Relaxed structures: Al0.5Ga0.5As0.625Sb0.375/InP on InP(001)

Each layer is strained to the substrate's lattice, and an alloy is one quasirandom cell.

A superlattice of the two layers (Al14As15Ga10In24P24Sb9), relaxed in r2SCAN:
96
Lattice="8.3226 0 0 0 8.3226 0 0 0 35.0237" pbc="T T T"
Al 0.106 4.165 0.737
Ga 4.091 4.165 0.698
Al 4.164 8.322 0.742
Al 0.005 0 0.801
As 2.114 0.002 2.121
As 2.118 4.161 2.171
Sb 6.225 4.161 2.188
As 6.214 8.321 2.154
Al 2.175 2.052 3.515
Al 2.174 6.272 3.508
Al 6.138 1.966 3.639
Ga 6.151 6.338 3.633
As 4.119 2.043 5.028
As 4.122 6.281 5.019
Sb 0.034 2.042 5.073
Sb 0.031 6.285 5.07
Ga 4.093 4.167 6.356
Ga 4.136 8.318 6.462
Ga 0.11 4.165 6.579
Al 0.011 0 6.714
As 2.172 4.164 7.927
Sb 6.19 4.161 7.936
As 2.155 8.319 7.945
As 6.162 0 7.951
Al 2.204 2.066 9.297
Ga 2.193 6.255 9.309
Ga 6.116 1.992 9.413
Ga 6.118 6.329 9.41
Sb 0.027 2.041 10.818
As 4.115 2.045 10.835
Sb 0.029 6.275 10.821
As 4.119 6.273 10.833
Ga 4.098 4.162 12.148
Al 4.128 8.32 12.253
Al 0.126 4.158 12.36
Al 0.021 8.321 12.472
As 2.18 4.159 13.719
Sb 6.189 4.158 13.72
As 6.163 8.317 13.705
As 2.154 0 13.751
Al 2.209 2.08 15.114
Al 2.207 6.24 15.106
Al 6.104 1.964 15.189
Ga 6.115 6.334 15.184
Sb 0.013 2.065 16.576
As 4.137 2.059 16.628
Sb 0.011 6.261 16.577
As 4.135 6.262 16.621
In 4.162 4.164 18.208
In 4.132 8.319 18.249
In 0.02 0.002 18.392
In 8.309 4.162 18.356
P 2.115 -0.001 19.81
P 6.201 0 19.763
P 2.112 4.162 19.755
P 6.197 4.161 19.763
In 6.215 2.08 21.244
In 6.215 6.243 21.244
In 2.098 2.095 21.256
In 2.098 6.228 21.257
P 4.16 2.085 22.745
P 8.315 2.085 22.699
P 4.16 6.239 22.745
P 8.315 6.239 22.7
In 4.157 0.001 24.209
In 8.32 0.001 24.18
In 4.16 4.162 24.215
In 8.318 4.162 24.185
P 2.07 0.001 25.67
P 6.246 0.001 25.669
P 2.071 4.162 25.671
P 6.246 4.162 25.67
In 2.077 2.081 27.147
In 6.242 2.083 27.141
In 2.077 6.243 27.147
In 6.242 6.241 27.142
P 4.164 2.085 28.619
P 8.318 2.085 28.616
P 4.163 6.24 28.619
P 8.318 6.24 28.616
In 4.176 0.001 30.089
In 8.309 0.001 30.079
In 0 4.162 30.093
In 4.161 4.162 30.103
P 2.075 0.002 31.527
P 6.25 0.001 31.58
P 2.074 4.162 31.574
P 6.249 4.163 31.576
In 2.073 2.058 33.02
In 2.073 6.268 33.017
In 6.254 2.086 33.055
In 6.255 6.239 33.056
P 4.148 2.068 34.506
P 4.146 6.257 34.503
P 0.02 2.068 34.555
P 0.022 6.259 34.553
